Relaxed structures from a DFT study of an N vacancy near the interface of Si3N4 on the polar faces of GaN

They can include metastable forms and reference structures, such as a clean host or a free molecule. Learned potentials proposed many of the starting structures, and made any amorphous part.

A reaction's end (Ga75H22N145Si50, charge +2), relaxed in r2SCAN:
292
Lattice="11.4786 0 0 -0.4415 11.4701 0 -0.2932 -0.2245 23.9293" pbc="T T T"
H 7.335 10.222 0.004
N 10.229 1.154 0.152
Ga 0.65 1.58 0.424
N 9.2 4.404 0.62
N 0.043 6.608 0.55
Ga 8.802 2.483 0.691
N 0.745 3.552 0.763
N 6.146 4.966 0.771
N 10.578 9.614 0.795
N 4.352 11.084 0.794
N 1.794 0.327 0.931
N 7.08 1.966 0.93
N 3.862 2.692 0.866
N 3.072 5.745 0.863
N 8.326 7.317 0.936
N 5.291 8.063 0.9
N 2.201 8.822 0.851
N 7.474 10.383 0.992
Ga 9.283 10.958 1.297
Ga 10.955 4.839 1.427
Ga 4.76 6.25 1.431
Ga 1.8 6.996 1.376
Ga 10.151 7.814 1.364
Ga 6.587 0.227 1.452
Ga 3.461 0.883 1.521
Ga 5.732 3.186 1.453
Ga 2.579 4.066 1.473
Ga 7.861 5.522 1.477
Ga 3.949 9.321 1.506
Ga 0.866 10.098 1.452
Ga 7.028 8.589 1.562
H 0.375 1.713 2.559
N 10.953 4.787 3.346
N 10.115 7.847 3.319
N 9.235 11 3.281
N 6.564 0.189 3.403
N 3.49 0.929 3.446
N 5.689 3.231 3.396
N 2.581 3.98 3.41
N 7.909 5.474 3.39
N 4.835 6.295 3.392
N 1.698 7.06 3.358
N 3.929 9.349 3.422
N 0.831 10.102 3.396
N 7.03 8.587 3.462
N 0.345 1.733 3.572
Ga 7.011 1.965 4.05
Ga 9.212 4.161 4.044
Ga 3.041 5.792 4.006
Ga -0.054 6.587 4.034
Ga 8.374 7.298 4.035
Ga 10.536 9.657 4.004
Ga 7.48 10.405 4.02
Ga 1.718 0.4 4.074
Ga 9.985 1.298 4.083
Ga 3.91 2.719 4.07
Ga 0.831 3.547 4.076
Ga 6.119 5.014 4.052
Ga 5.25 8.065 4.074
Ga 2.142 8.828 4.051
Ga 4.368 11.132 4.091
N 10.533 9.642 5.948
N 1.703 0.439 6.011
N 10.09 1.216 6.016
N 7.011 1.97 5.984
N 3.91 2.731 6.002
N 0.822 3.508 6
N 9.224 4.253 5.976
N 6.124 5.017 5.978
N 3.033 5.789 5.958
N -0.061 6.567 5.969
N 8.353 7.324 5.963
N 5.239 8.082 5.997
N 2.14 8.859 5.985
N 7.469 10.4 5.961
N 4.358 11.145 6.018
Ga 6.571 0.178 6.642
Ga 5.673 3.239 6.637
Ga 2.592 4.017 6.646
Ga 10.989 4.784 6.636
Ga 7.89 5.542 6.594
Ga 4.793 6.29 6.623
Ga 1.72 7.068 6.615
Ga 10.111 7.866 6.62
Ga 7.016 8.609 6.594
Ga 3.905 9.353 6.636
Ga 3.464 0.952 6.666
Ga 0.392 1.722 6.671
Ga 8.766 2.482 6.661
Ga 0.817 10.13 6.661
Ga 9.221 10.893 6.652
N 7.885 5.558 8.518
N 1.723 7.077 8.546
N 7.005 8.62 8.528
N 6.555 0.182 8.585
N 3.456 0.959 8.604
N 0.396 1.72 8.626
N 8.762 2.49 8.586
N 5.672 3.229 8.57
N 2.586 4.01 8.586
N 10.997 4.783 8.57
N 4.795 6.28 8.558
N 10.116 7.897 8.559
N 3.899 9.347 8.564
N 0.823 10.138 8.615
N 9.221 10.9 8.595
Ga 8.342 7.348 9.14
Ga 10.094 1.217 9.232
Ga 6.993 1.968 9.226
Ga 9.21 4.299 9.162
Ga 6.134 5.011 9.183
Ga 3.02 5.794 9.223
Ga -0.047 6.596 9.162
Ga 5.243 8.074 9.158
Ga 2.142 8.846 9.242
Ga 7.451 10.385 9.217
Ga 4.324 11.128 9.205
Ga 1.715 0.433 9.315
Ga 3.904 2.742 9.254
Ga 0.84 3.508 9.276
Ga 10.552 9.67 9.312
N 8.349 7.375 11.047
N 9.201 4.34 11.074
N 6.146 4.98 11.124
N -0.055 6.632 11.074
N 5.251 8.042 11.086
N 4.279 11.087 11.132
N 10.069 1.238 11.162
N 6.994 1.954 11.18
N 3.901 2.752 11.197
N 3.01 5.797 11.159
N 2.152 8.824 11.188
N 7.434 10.39 11.173
N 1.724 0.426 11.289
N 0.831 3.524 11.262
N 10.559 9.74 11.33
Ga 6.479 0.148 11.732
Ga 8.776 2.562 11.714
Ga 10.963 4.865 11.673
Ga 7.872 5.623 11.732
Ga 4.801 6.248 11.716
Ga 10.096 7.896 11.744
Ga 7.001 8.584 11.715
Ga 5.673 3.216 11.799
Ga 1.68 7.045 11.83
Ga 3.936 9.275 11.765
Ga 3.497 0.96 11.889
Ga 0.355 1.707 11.877
Ga 2.607 4.05 11.942
Ga 9.13 10.995 11.893
Ga 0.936 10.097 12.017
H 0.208 1.523 13.413
H 3.79 1.132 13.47
N 6.098 -0.015 13.559
N 8.937 2.955 13.56
N 10.79 5.201 13.599
N 8.079 5.779 13.644
N 5.018 6.099 13.607
N 9.999 7.823 13.638
N 6.984 8.285 13.601
N 1.404 7.122 13.749
N 4.064 8.674 13.749
N 2.954 4.278 13.812
N 9.022 -0.008 13.937
N 5.581 3.135 13.879
N 1.589 9.812 13.946
H -0.015 4.54 14.016
H 6.553 3.383 14.104
Si 9.144 4.574 14.091
H 4.269 9.613 14.126
Si 8.401 7.421 14.15
Si 5.498 7.606 14.197
Si -0.218 6.837 14.267
H 0.447 2.675 14.449
Si 4.561 4.649 14.363
Si 2.39 8.331 14.48
H 9.324 10.966 14.484
Si 5.592 1.325 14.572
Si 6.958 11.17 14.623
Si 8.827 1.714 14.711
N 0.554 3.4 15.165
Si 0.916 10.606 15.226
N 7.25 1.369 15.286
Si 2.177 3.908 15.275
N 1.539 0.814 15.484
N 10.687 10.65 15.632
N 9.195 4.328 15.76
N 4.652 0.462 15.91
N 10.095 1.838 15.899
N 3.371 2.747 15.864
N 5.69 7.642 15.909
N 8.465 7.86 15.855
N 6.587 10.17 15.933
N -0.387 6.788 16.017
N 4.715 4.84 16.096
Si -0.09 0.813 16.228
Si 10.609 3.461 16.172
N 2.804 8.042 16.174
Si 3.025 1.182 16.278
H 9.04 5.124 16.364
N 1.954 5.255 16.411
Si 7.033 8.582 16.434
Si 9.803 7.587 16.884
Si 4.375 7.931 16.901
N 1.297 10.044 16.877
Si 5.262 10.863 16.907
Si 4.545 3.351 16.983
H 6.416 2.058 17.061
Si 0.499 5.757 17.15
Si 3.452 5.399 17.203
Si -0.36 10.202 17.252
N 4.247 9.579 17.537
N 11.068 4.217 17.614
Si 2.511 9.178 17.585
N 5.704 2.374 17.728
N 2.594 1.357 17.933
H 6.781 6.071 17.865
N 10.314 8.922 17.91
N -0.137 0.326 17.951
N 9.382 6.449 18.087
N 4.064 6.703 18.106
N 7.074 8.758 18.148
N 6.84 0.123 18.162
N 3.51 4.012 18.214
H 2.035 0.619 18.332
H 8.74 2.167 18.5
N 0.595 6.752 18.595
Si 7.913 6.024 18.802
Si 7.357 10.357 18.849
Si 2.677 2.74 18.93
Si 10.031 3.906 19.026
Si 5.913 1.274 19.135
N 9.592 2.217 19.057
Si 10.329 0.695 19.301
N 8.331 4.451 19.339
N 2.1 8.869 19.327
Si 10.549 6.527 19.364
N 8.966 10.679 19.435
Si 10.104 9.316 19.599
Si 6.48 8.137 19.71
Si 4.261 6.292 19.819
Si 1.595 7.296 19.929
N 4.967 -0.045 19.958
N 1.306 3.056 19.977
N 10.9 4.987 20.07
N 3.775 2.315 20.162
N 5.409 4.909 20.191
N 2.549 5.882 20.266
N 7.488 6.892 20.267
N 9.894 7.802 20.301
N 4.876 7.932 20.278
N 6.614 9.77 20.295
N 6.387 2.474 20.386
Si 7.081 4.062 20.417
N 2.123 0.333 20.51
Si 1.117 4.699 20.559
N -0.045 9.911 20.571
Si 1.697 10.075 20.567
Si 3.756 0.743 20.8
Si 4.878 3.371 20.763
Si 4.759 9.742 20.787
N 10.954 0.97 21.007
Si 1.091 1.611 20.988
H -0.414 10.722 21.072
Si 8.687 7.452 21.456
H 0.15 8.276 21.51
N 0.698 7.416 21.565
H 7.488 0.992 21.681
N 3.117 9.893 21.672
Si 7.222 10.144 21.88
N 8.272 0.385 21.955
Si 9.736 1.294 22.246
N 7.338 4.33 22.166
N 0.786 4.886 22.279
N 8.219 8.839 22.313
N 10.059 3.087 22.418
N 4.508 3.635 22.434
N 9.543 6.098 22.359
N 5.512 10.153 22.393
N 4.043 0.93 22.491
N 1.518 2.22 22.588
H 5.452 6.14 22.594
Si -0.157 6.289 22.64
Si 8.952 4.483 22.762
Si 5.77 4.745 22.947
Si 0.314 3.45 22.961
Si 4.04 10.813 22.96
Si 3.466 2.4 23.078
H 10.228 9.375 23.701
H 5.027 7.892 23.809
H 1.944 8.613 23.757
H 7.981 7.212 23.852

A reaction's end (Ga75H22N145Si50, charge +2), relaxed in r2SCAN:
292
Lattice="11.4786 0 0 -0.4415 11.4701 0 -0.2932 -0.2245 23.9293" pbc="T T T"
H 7.194 10.271 0.031
N 10.219 1.221 0.276
N 0.04 6.615 0.547
N 9.198 4.402 0.63
Ga 8.762 2.488 0.712
N 10.595 9.592 0.703
N 1.691 0.429 0.844
N 3.861 2.712 0.843
N 0.765 3.564 0.816
N 6.143 4.969 0.764
N 2.188 8.848 0.823
N 4.331 11.096 0.792
N 3.062 5.771 0.857
N 8.309 7.327 0.934
N 5.279 8.076 0.895
N 7.052 1.97 0.992
N 7.463 10.398 1.003
Ga 9.315 10.967 1.07
Ga 0.418 1.69 1.328
Ga 10.143 7.822 1.327
Ga 3.38 0.904 1.445
Ga 5.691 3.193 1.443
Ga 10.96 4.866 1.408
Ga 4.755 6.253 1.402
Ga 1.789 7.022 1.361
Ga 0.866 10.17 1.37
Ga 6.55 0.233 1.463
Ga 2.59 4.082 1.456
Ga 7.854 5.524 1.463
Ga 7.015 8.599 1.546
Ga 3.926 9.334 1.487
H 8.402 10.855 3.074
N 9.392 11.084 3.102
N 0.295 1.774 3.308
N 10.924 4.808 3.331
N 1.667 7.074 3.345
N 10.074 7.855 3.295
N 0.799 10.121 3.344
N 6.495 0.183 3.427
N 3.426 0.956 3.4
N 5.664 3.228 3.396
N 2.561 3.99 3.397
N 7.877 5.484 3.384
N 4.796 6.27 3.375
N 3.893 9.351 3.413
N 6.962 8.551 3.461
Ga 1.621 0.458 3.981
Ga 10.004 1.393 3.996
Ga 6.991 1.974 4.047
Ga 0.794 3.516 3.999
Ga 9.194 4.19 4.031
Ga 6.092 5.007 4.045
Ga 2.996 5.788 3.99
Ga -0.081 6.593 4.016
Ga 8.35 7.29 4.035
Ga 2.091 8.847 4.024
Ga 10.529 9.64 3.959
Ga 3.877 2.727 4.051
Ga 5.154 8.011 4.069
Ga 4.236 11.157 4.078
Ga 7 10.252 4.25
N 1.65 0.454 5.947
N 10.053 1.215 5.947
N 0.785 3.503 5.947
N 2.996 5.794 5.946
N 10.485 9.646 5.905
N 6.977 1.968 5.982
N 3.877 2.733 5.987
N 9.193 4.254 5.962
N 6.093 5.021 5.973
N -0.095 6.575 5.954
N 8.317 7.324 5.963
N 5.198 8.08 5.994
N 2.099 8.868 5.964
N 4.309 11.15 6.008
N 7.388 10.383 6.051
Ga 3.403 0.961 6.644
Ga 0.351 1.728 6.633
Ga 8.74 2.479 6.638
Ga 5.636 3.244 6.63
Ga 2.549 4.015 6.618
Ga 10.965 4.782 6.61
Ga 7.86 5.533 6.593
Ga 4.751 6.28 6.624
Ga 1.686 7.076 6.601
Ga 10.08 7.87 6.61
Ga 3.859 9.355 6.634
Ga 0.778 10.147 6.623
Ga 9.196 10.906 6.618
Ga 6.494 0.215 6.689
Ga 6.969 8.554 6.653
N 10.975 4.783 8.548
N 7.861 5.554 8.515
N 1.698 7.08 8.533
N 10.089 7.899 8.547
N 6.517 0.188 8.608
N 3.42 0.958 8.584
N 0.363 1.721 8.594
N 8.737 2.487 8.566
N 5.645 3.229 8.563
N 2.556 4.009 8.564
N 4.768 6.278 8.556
N 6.974 8.607 8.56
N 3.871 9.348 8.559
N 0.791 10.141 8.583
N 9.188 10.901 8.564
Ga 10.068 1.216 9.218
Ga 6.971 1.979 9.229
Ga 3.873 2.741 9.242
Ga 9.191 4.294 9.153
Ga 6.109 5.01 9.186
Ga 2.991 5.79 9.215
Ga -0.07 6.595 9.151
Ga 8.325 7.337 9.152
Ga 5.204 8.07 9.174
Ga 2.109 8.85 9.233
Ga 7.426 10.387 9.218
Ga 4.281 11.13 9.214
Ga 1.679 0.434 9.296
Ga 0.814 3.505 9.26
Ga 10.525 9.673 9.298
N 10.051 1.235 11.146
N 9.188 4.337 11.065
N 6.13 4.978 11.124
N -0.068 6.629 11.062
N 8.338 7.368 11.052
N 5.233 8.042 11.094
N 4.26 11.087 11.136
N 6.982 1.957 11.178
N 3.883 2.747 11.184
N 0.817 3.52 11.247
N 2.994 5.795 11.151
N 2.135 8.825 11.179
N 7.419 10.39 11.17
N 1.699 0.42 11.265
N 10.541 9.737 11.316
Ga 6.462 0.15 11.732
Ga 8.766 2.561 11.715
Ga 10.952 4.863 11.668
Ga 7.86 5.616 11.739
Ga 4.784 6.246 11.722
Ga 10.087 7.892 11.744
Ga 6.991 8.581 11.717
Ga 5.653 3.21 11.796
Ga 1.667 7.045 11.825
Ga 3.918 9.276 11.773
Ga 3.466 0.957 11.889
Ga 0.339 1.704 11.866
Ga 2.595 4.046 11.94
Ga 9.118 10.994 11.892
Ga 0.92 10.095 12.015
H 0.201 1.515 13.403
H 3.706 1.103 13.457
N 6.109 0.002 13.562
N 8.95 2.951 13.559
N 10.798 5.197 13.595
N 8.084 5.773 13.647
N 5.019 6.101 13.608
N 10.005 7.818 13.636
N 6.992 8.282 13.601
N 1.41 7.119 13.745
N 2.963 4.273 13.805
N 4.067 8.677 13.751
N 9.039 -0.014 13.933
N 5.59 3.129 13.876
N 1.584 9.807 13.946
H -0.007 4.535 14.012
H 6.564 3.383 14.084
Si 9.154 4.571 14.095
H 4.268 9.615 14.134
Si 8.409 7.418 14.156
Si 5.505 7.607 14.202
Si -0.209 6.834 14.27
Si 4.569 4.648 14.363
H 0.463 2.669 14.453
Si 2.394 8.327 14.484
H 9.339 10.959 14.482
Si 5.631 1.334 14.598
Si 6.974 11.166 14.621
Si 8.852 1.711 14.715
N 0.568 3.401 15.161
Si 0.924 10.603 15.235
N 7.279 1.366 15.293
Si 2.192 3.905 15.275
N 1.553 0.811 15.488
N 10.697 10.65 15.651
N 9.212 4.324 15.762
N 4.679 0.465 15.912
N 10.116 1.837 15.906
N 3.392 2.745 15.858
N 5.708 7.644 15.912
N 8.483 7.856 15.86
N 6.606 10.168 15.931
N -0.37 6.787 16.019
N 4.734 4.839 16.091
Si -0.071 0.811 16.249
Si 10.628 3.462 16.177
N 2.819 8.039 16.175
Si 3.045 1.18 16.276
H 9.053 5.118 16.369
N 1.975 5.253 16.407
Si 7.053 8.582 16.442
Si 9.824 7.587 16.894
Si 4.392 7.929 16.904
N 1.314 10.037 16.881
Si 5.288 10.862 16.915
Si 4.568 3.349 16.983
H 6.454 2.068 17.069
Si 3.472 5.397 17.203
Si 0.522 5.756 17.153
Si -0.34 10.201 17.27
N 4.266 9.579 17.534
N 11.091 4.216 17.616
Si 2.529 9.174 17.594
N 5.73 2.373 17.727
N 2.619 1.352 17.927
H 6.818 6.064 17.866
N 10.334 8.921 17.926
N -0.11 0.324 17.971
N 9.415 6.447 18.096
N 4.085 6.701 18.108
N 6.875 0.12 18.167
N 3.534 4.01 18.208
N 7.106 8.765 18.155
H 2.066 0.614 18.335
H 8.784 2.15 18.561
N 0.628 6.75 18.595
Si 7.947 6.011 18.807
Si 2.703 2.736 18.924
Si 7.398 10.361 18.866
Si 10.078 3.898 19.044
Si 5.941 1.273 19.139
N 9.647 2.212 19.1
N 8.372 4.44 19.342
N 2.132 8.858 19.336
Si 10.386 0.694 19.354
Si 10.587 6.522 19.373
N 9.008 10.681 19.469
Si 10.143 9.312 19.622
Si 6.522 8.134 19.717
Si 4.296 6.284 19.822
Si 1.631 7.279 19.936
N 5.012 -0.063 19.962
N 1.332 3.045 19.954
N 3.833 2.302 20.127
N 10.942 4.984 20.081
N 5.453 4.902 20.182
N 2.588 5.869 20.279
N 7.523 6.882 20.269
N 9.929 7.793 20.315
N 4.918 7.929 20.28
N 6.664 9.765 20.314
N 6.429 2.463 20.386
Si 7.124 4.044 20.419
N 2.178 0.323 20.509
Si 1.151 4.669 20.595
N -0.002 9.901 20.593
Si 1.742 10.069 20.579
Si 3.807 0.742 20.797
Si 4.915 3.367 20.758
Si 4.804 9.735 20.801
Si 1.174 1.615 21.02
N 11.031 0.965 21.061
H -0.36 10.718 21.098
Si 8.72 7.426 21.464
H 0.185 8.248 21.522
N 0.73 7.385 21.572
N 3.164 9.879 21.685
H 7.587 0.967 21.799
Si 7.279 10.126 21.903
N 8.373 0.348 22.036
N 7.379 4.303 22.17
Si 9.843 1.288 22.336
N 0.795 4.84 22.314
N 8.248 8.803 22.337
N 4.539 3.636 22.421
N 9.568 6.071 22.361
N 5.561 10.155 22.416
N 4.105 0.942 22.483
N 1.693 2.301 22.53
N 10.121 3.061 22.469
H 5.514 6.137 22.583
Si -0.134 6.252 22.637
Si 8.995 4.452 22.768
Si 5.799 4.732 22.933
Si 3.447 2.408 23.042
Si 0.405 3.362 23.018
Si 4.073 10.826 22.953
H 10.287 9.295 23.611
H 1.952 8.616 23.729
H 7.952 7.233 23.85
H 5.014 7.904 23.803

A reaction's end (Ga75H22N145Si50, charge +2), relaxed in r2SCAN:
292
Lattice="11.4786 0 0 -0.4415 11.4701 0 -0.2932 -0.2245 23.9293" pbc="T T T"
H 7.185 10.349 0.019
N 10.181 1.207 0.353
N 0.028 6.632 0.548
N 9.2 4.421 0.611
Ga 8.754 2.502 0.73
N 6.125 4.998 0.736
N 1.681 0.443 0.845
N 3.845 2.722 0.838
N 0.753 3.565 0.823
N 2.16 8.867 0.827
N 10.53 9.654 0.787
N 4.313 11.11 0.788
N 3.048 5.783 0.866
N 8.307 7.389 0.914
N 5.255 8.093 0.885
N 7.033 2.011 0.989
N 7.405 10.428 1.004
Ga 0.397 1.687 1.345
Ga 7.857 5.594 1.327
Ga 10.146 7.853 1.327
Ga 9.22 10.988 1.307
Ga 5.661 3.219 1.421
Ga 10.956 4.877 1.408
Ga 4.742 6.278 1.395
Ga 1.777 7.039 1.364
Ga 0.837 10.192 1.378
Ga 6.52 0.271 1.476
Ga 3.368 0.909 1.453
Ga 2.576 4.09 1.455
Ga 6.983 8.635 1.534
Ga 3.905 9.353 1.488
H 7.514 4.277 2.942
N 0.304 1.752 3.326
N 10.949 4.81 3.333
N 7.83 5.21 3.261
N 1.662 7.089 3.348
N 10.09 7.85 3.3
N 9.185 11.005 3.295
N 6.508 0.203 3.422
N 3.444 0.947 3.406
N 5.635 3.26 3.392
N 2.566 4.004 3.399
N 4.794 6.332 3.374
N 6.984 8.609 3.445
N 3.891 9.366 3.409
N 0.795 10.127 3.353
Ga 1.645 0.453 3.994
Ga 10.024 1.323 4.032
Ga 0.809 3.504 4.004
Ga 2.992 5.814 3.99
Ga -0.072 6.588 4.03
Ga 2.096 8.861 4.029
Ga 10.521 9.697 3.985
Ga 7.44 10.451 4.027
Ga 6.914 1.966 4.066
Ga 3.858 2.719 4.051
Ga 9.306 4.059 4.062
Ga 5.976 5.04 4.099
Ga 8.391 7.51 4.076
Ga 5.198 8.092 4.071
Ga 4.297 11.15 4.079
N 3.009 5.803 5.947
N 8.325 7.326 5.948
N 10.505 9.643 5.931
N 1.666 0.456 5.959
N 10.074 1.22 5.984
N 6.984 1.98 5.985
N 3.885 2.739 5.988
N 0.798 3.506 5.952
N 9.21 4.258 5.973
N 6.093 5.033 5.992
N -0.083 6.574 5.964
N 5.209 8.094 5.993
N 2.11 8.874 5.969
N 7.438 10.405 5.963
N 4.323 11.157 6.008
Ga 6.535 0.184 6.642
Ga 3.423 0.96 6.646
Ga 0.369 1.73 6.649
Ga 8.752 2.477 6.648
Ga 5.64 3.241 6.644
Ga 2.561 4.023 6.623
Ga 10.983 4.783 6.625
Ga 7.872 5.534 6.582
Ga 4.756 6.31 6.636
Ga 1.699 7.084 6.607
Ga 10.106 7.873 6.624
Ga 6.974 8.623 6.606
Ga 3.87 9.368 6.632
Ga 0.793 10.15 6.637
Ga 9.2 10.905 6.637
N 7.872 5.561 8.503
N 1.708 7.084 8.538
N 6.989 8.62 8.528
N 6.536 0.186 8.581
N 3.433 0.962 8.588
N 0.379 1.725 8.608
N 8.746 2.491 8.573
N 5.654 3.233 8.569
N 2.567 4.015 8.568
N 10.986 4.785 8.558
N 4.778 6.287 8.562
N 10.099 7.899 8.553
N 3.882 9.352 8.558
N 0.805 10.144 8.595
N 9.204 10.904 8.581
Ga 8.327 7.348 9.142
Ga 10.081 1.22 9.224
Ga 6.979 1.972 9.223
Ga 3.882 2.745 9.246
Ga 9.198 4.3 9.154
Ga 6.12 5.016 9.184
Ga 3.001 5.796 9.221
Ga -0.06 6.597 9.158
Ga 5.223 8.081 9.165
Ga 2.124 8.854 9.239
Ga 7.437 10.391 9.216
Ga 4.302 11.135 9.203
Ga 1.695 0.436 9.306
Ga 0.827 3.508 9.27
Ga 10.538 9.677 9.307
N 8.342 7.372 11.045
N 9.194 4.339 11.066
N 6.139 4.981 11.121
N -0.061 6.631 11.067
N 5.244 8.045 11.088
N 4.271 11.089 11.128
N 10.06 1.237 11.152
N 6.988 1.956 11.174
N 3.89 2.751 11.187
N 3.002 5.797 11.155
N 2.145 8.826 11.184
N 7.427 10.39 11.169
N 1.71 0.422 11.274
N 0.825 3.522 11.254
N 10.55 9.738 11.323
Ga 6.471 0.15 11.732
Ga 8.771 2.561 11.714
Ga 10.958 4.864 11.671
Ga 7.867 5.62 11.737
Ga 4.793 6.249 11.72
Ga 10.091 7.893 11.745
Ga 6.998 8.584 11.719
Ga 5.662 3.212 11.796
Ga 1.675 7.046 11.829
Ga 3.929 9.278 11.77
Ga 3.481 0.958 11.888
Ga 0.347 1.706 11.873
Ga 2.603 4.048 11.943
Ga 9.124 10.996 11.893
Ga 0.929 10.096 12.021
H 0.204 1.513 13.407
H 3.735 1.106 13.459
N 6.11 -0.008 13.56
N 8.949 2.948 13.559
N 10.799 5.195 13.596
N 8.086 5.772 13.645
N 5.023 6.098 13.607
N 10.007 7.815 13.637
N 6.994 8.28 13.602
N 1.412 7.116 13.747
N 2.965 4.271 13.807
N 4.07 8.674 13.751
N 9.038 -0.016 13.934
N 5.592 3.127 13.875
H -0.007 4.531 14.013
N 1.586 9.804 13.951
H 6.565 3.378 14.088
Si 9.155 4.568 14.095
H 4.272 9.612 14.134
Si 8.411 7.415 14.157
Si 5.507 7.604 14.202
Si -0.208 6.83 14.271
Si 4.571 4.644 14.363
H 0.462 2.662 14.453
Si 2.396 8.325 14.486
H 9.338 10.957 14.484
Si 5.623 1.326 14.592
Si 6.973 11.162 14.622
Si 8.849 1.707 14.716
N 0.567 3.395 15.159
Si 0.92 10.596 15.239
N 7.274 1.362 15.291
Si 2.191 3.899 15.274
N 1.547 0.804 15.491
N 10.693 10.642 15.656
N 9.213 4.321 15.761
N 4.674 0.455 15.911
N 10.113 1.831 15.908
N 3.389 2.736 15.856
N 5.708 7.638 15.912
N 8.482 7.852 15.861
N 6.604 10.162 15.931
N -0.371 6.782 16.019
N 4.732 4.831 16.092
Si 10.627 3.455 16.176
N 2.819 8.033 16.175
Si -0.077 0.803 16.256
Si 3.04 1.171 16.276
H 9.056 5.113 16.369
N 1.972 5.247 16.405
Si 7.052 8.577 16.443
Si 9.823 7.58 16.894
Si 4.391 7.922 16.904
N 1.311 10.03 16.885
Si 5.285 10.854 16.916
Si 4.563 3.34 16.983
H 6.448 2.058 17.069
Si 3.469 5.389 17.203
Si 0.52 5.748 17.153
Si -0.343 10.193 17.275
N 4.264 9.57 17.536
N 11.09 4.206 17.616
Si 2.527 9.166 17.596
N 5.723 2.361 17.727
N 2.61 1.344 17.925
H 6.816 6.051 17.854
N 10.331 8.911 17.928
N -0.117 0.314 17.979
N 9.412 6.436 18.093
N 4.082 6.692 18.108
N 6.871 0.11 18.171
N 3.526 4.001 18.207
N 7.102 8.756 18.157
H 2.054 0.606 18.331
H 8.781 2.135 18.578
N 0.623 6.74 18.596
Si 7.943 5.997 18.798
Si 2.693 2.727 18.923
Si 7.392 10.351 18.872
Si 10.075 3.885 19.042
Si 5.934 1.261 19.14
N 9.647 2.2 19.11
N 8.367 4.426 19.334
N 2.129 8.848 19.337
Si 10.382 0.68 19.368
Si 10.582 6.511 19.372
N 9.003 10.669 19.476
Si 10.137 9.3 19.623
Si 6.516 8.122 19.716
Si 4.289 6.274 19.821
Si 1.626 7.269 19.937
N 5.004 -0.075 19.962
N 1.324 3.032 19.959
N 3.828 2.29 20.119
N 10.936 4.973 20.082
N 5.448 4.89 20.178
N 2.582 5.858 20.282
N 7.516 6.865 20.26
N 9.921 7.781 20.314
N 4.912 7.917 20.281
N 6.661 9.751 20.32
N 6.423 2.451 20.385
Si 7.119 4.032 20.411
N 2.169 0.314 20.51
Si 1.143 4.658 20.599
N -0.007 9.888 20.593
Si 1.735 10.059 20.579
Si 3.799 0.732 20.793
Si 4.909 3.353 20.75
Si 4.796 9.725 20.803
Si 1.163 1.602 21.027
N 11.023 0.944 21.082
H -0.367 10.7 21.104
Si 8.712 7.403 21.458
H 0.181 8.24 21.522
N 0.724 7.376 21.57
N 3.154 9.872 21.686
H 7.592 0.939 21.807
Si 7.271 10.099 21.915
N 8.371 0.316 22.057
N 7.372 4.3 22.161
N 0.782 4.83 22.319
N 8.231 8.766 22.344
Si 9.835 1.252 22.374
N 4.524 3.634 22.41
N 9.565 6.054 22.352
N 5.548 10.142 22.416
N 4.1 0.941 22.478
N 1.685 2.295 22.533
N 10.114 3.03 22.484
H 5.503 6.146 22.547
Si -0.142 6.248 22.636
Si 8.995 4.434 22.751
Si 5.78 4.74 22.901
Si 3.434 2.404 23.036
Si 0.395 3.35 23.025
Si 4.064 10.825 22.953
H 1.925 8.636 23.733
H 10.155 9.414 23.694
H 7.968 7.353 23.831
H 4.993 7.929 23.794
